Relaxed structures: Im-3m W(100) on P42/mnm IrO2(110)

2 cells of W(100) on 1 of IrO2(110), with [001] along [001]; the film is strained by +0.1% and +0.0% in the plane and +0.1% along its normal. The learned potential PET-MAD placed the film on the substrate, for up to three pairs of terminations. DFT then relaxed up to 6 Å on each side of the interface, with the rest of the substrate held and the rest of the film rigid, and the same atoms of each slab alone.

The interface (Ir8O16W16), relaxed in r2SCAN+rVV10:
40
Lattice="3.1588 0 0 0 6.3217 0 0 0 38.4" pbc="T T F"
O 3.158 0.019 7.311
O 1.579 1.975 8.424
O 1.58 4.38 8.419
Ir 1.58 0.017 8.459
Ir 0 3.179 8.544
O 3.158 0.012 9.71
O 3.158 3.142 10.461
O 1.58 5.105 11.648
O 1.579 1.211 11.656
Ir 1.579 3.159 11.659
Ir 0 6.32 11.654
O 0 3.161 12.879
O 0 0 13.622
Ir 1.578 -0.001 14.829
O 1.589 1.947 14.839
Ir 0.014 3.16 14.832
O 1.589 4.373 14.838
O 3.149 6.321 16.042
O 0.047 3.16 16.803
Ir 1.643 3.156 18.019
O 1.579 1.206 18.12
O 1.579 5.106 18.121
Ir 3.148 6.317 18.081
O 0.071 3.151 19.415
W 1.238 1.264 20.196
W 1.242 5.053 20.196
W 2.915 3.159 21.697
W 2.818 6.32 21.9
W 1.257 1.613 23.362
W 1.257 4.705 23.362
W 2.835 3.159 24.932
W 2.835 6.32 24.955
W 1.254 1.579 26.528
W 1.254 4.74 26.528
W 2.834 3.159 28.07
W 2.834 6.32 28.07
W 1.256 1.579 29.721
W 1.256 4.74 29.721
W 2.84 3.159 31.115
W 2.84 6.32 31.115

The strained slab of Im-3m W(100) alone (W16), relaxed in r2SCAN+rVV10:
16
Lattice="3.1588 0 0 0 6.3217 0 0 0 24" pbc="T T F"
W 1.242 1.58 6.638
W 1.242 4.741 6.638
W 2.821 0 8.033
W 2.821 3.161 8.033
W 1.241 1.58 9.65
W 1.241 4.741 9.65
W 2.82 0 11.204
W 2.82 3.161 11.204
W 1.241 1.58 12.8
W 1.241 4.741 12.8
W 2.821 0 14.343
W 2.821 3.161 14.343
W 1.243 1.581 15.993
W 1.243 4.742 15.993
W 2.826 0 17.387
W 2.826 3.16 17.387
